Relaxed crystal structures

ScTiW2B6 (Amm2), relaxed in r2SCAN:
{"group": "Amm2", "cell": {"a": 3.083, "b": 3.26, "c": 19.035}, "sites": [["Sc", "2a", 0, 0, 0.4293], ["Ti", "2b", 0.5, 0, 0.571], ["W", "2a", 0, 0, 0.7034], ["W", "2b", 0.5, 0, 0.2929], ["B", "2a", 0, 0, 0.024], ["B", "2a", 0, 0, 0.1151], ["B", "2a", 0, 0, 0.8318], ["B", "2b", 0.5, 0, 0.9784], ["B", "2b", 0.5, 0, 0.8816], ["B", "2b", 0.5, 0, 0.1648]]}

ScTiV2B6 (Amm2), relaxed in r2SCAN:
{"group": "Amm2", "cell": {"a": 3.025, "b": 3.21, "c": 18.74}, "sites": [["Sc", "2a", 0, 0, 0.4275], ["Ti", "2b", 0.5, 0, 0.5717], ["V", "2a", 0, 0, 0.704], ["V", "2b", 0.5, 0, 0.2913], ["B", "2a", 0, 0, 0.0249], ["B", "2a", 0, 0, 0.1181], ["B", "2a", 0, 0, 0.827], ["B", "2b", 0.5, 0, 0.9777], ["B", "2b", 0.5, 0, 0.8773], ["B", "2b", 0.5, 0, 0.1683]]}

ScTiCr2B6 (Amm2), no spin, relaxed in r2SCAN:
{"group": "Amm2", "cell": {"a": 3.011, "b": 3.166, "c": 18.399}, "sites": [["Sc", "2a", 0, 0, 0.4275], ["Ti", "2b", 0.5, 0, 0.5754], ["Cr", "2a", 0, 0, 0.7067], ["Cr", "2b", 0.5, 0, 0.2921], ["B", "2a", 0, 0, 0.0271], ["B", "2a", 0, 0, 0.1224], ["B", "2a", 0, 0, 0.826], ["B", "2b", 0.5, 0, 0.9796], ["B", "2b", 0.5, 0, 0.8763], ["B", "2b", 0.5, 0, 0.1728]]}

ScVW2B6 (Amm2), relaxed in r2SCAN:
{"group": "Amm2", "cell": {"a": 3.068, "b": 3.223, "c": 18.946}, "sites": [["Sc", "2a", 0, 0, 0.4293], ["V", "2b", 0.5, 0, 0.5707], ["W", "2a", 0, 0, 0.7003], ["W", "2b", 0.5, 0, 0.2921], ["B", "2a", 0, 0, 0.0238], ["B", "2a", 0, 0, 0.1135], ["B", "2a", 0, 0, 0.831], ["B", "2b", 0.5, 0, 0.9793], ["B", "2b", 0.5, 0, 0.8811], ["B", "2b", 0.5, 0, 0.1632]]}

ScHfW2B6 (Amm2), relaxed in r2SCAN:
{"group": "Amm2", "cell": {"a": 3.117, "b": 3.332, "c": 19.195}, "sites": [["Sc", "2a", 0, 0, 0.4288], ["Hf", "2b", 0.5, 0, 0.5719], ["W", "2a", 0, 0, 0.7067], ["W", "2b", 0.5, 0, 0.2949], ["B", "2a", 0, 0, 0.0237], ["B", "2a", 0, 0, 0.1192], ["B", "2a", 0, 0, 0.8326], ["B", "2b", 0.5, 0, 0.977], ["B", "2b", 0.5, 0, 0.8821], ["B", "2b", 0.5, 0, 0.1693]]}

ScTiW2B6 (I41md), relaxed in r2SCAN:
{"group": "I4_1md", "cell": {"a": 3.159, "c": 38.253}, "sites": [["Sc", "4a", 0, 0, 0.7144], ["Ti", "4a", 0, 0, 0.5352], ["W", "4a", 0, 0, 0.8515], ["W", "4a", 0, 0, 0.3962], ["B", "4a", 0, 0, 0.0119], ["B", "4a", 0, 0, 0.0572], ["B", "4a", 0, 0, 0.9157], ["B", "4a", 0, 0, 0.2391], ["B", "4a", 0, 0, 0.1907], ["B", "4a", 0, 0, 0.3319]]}
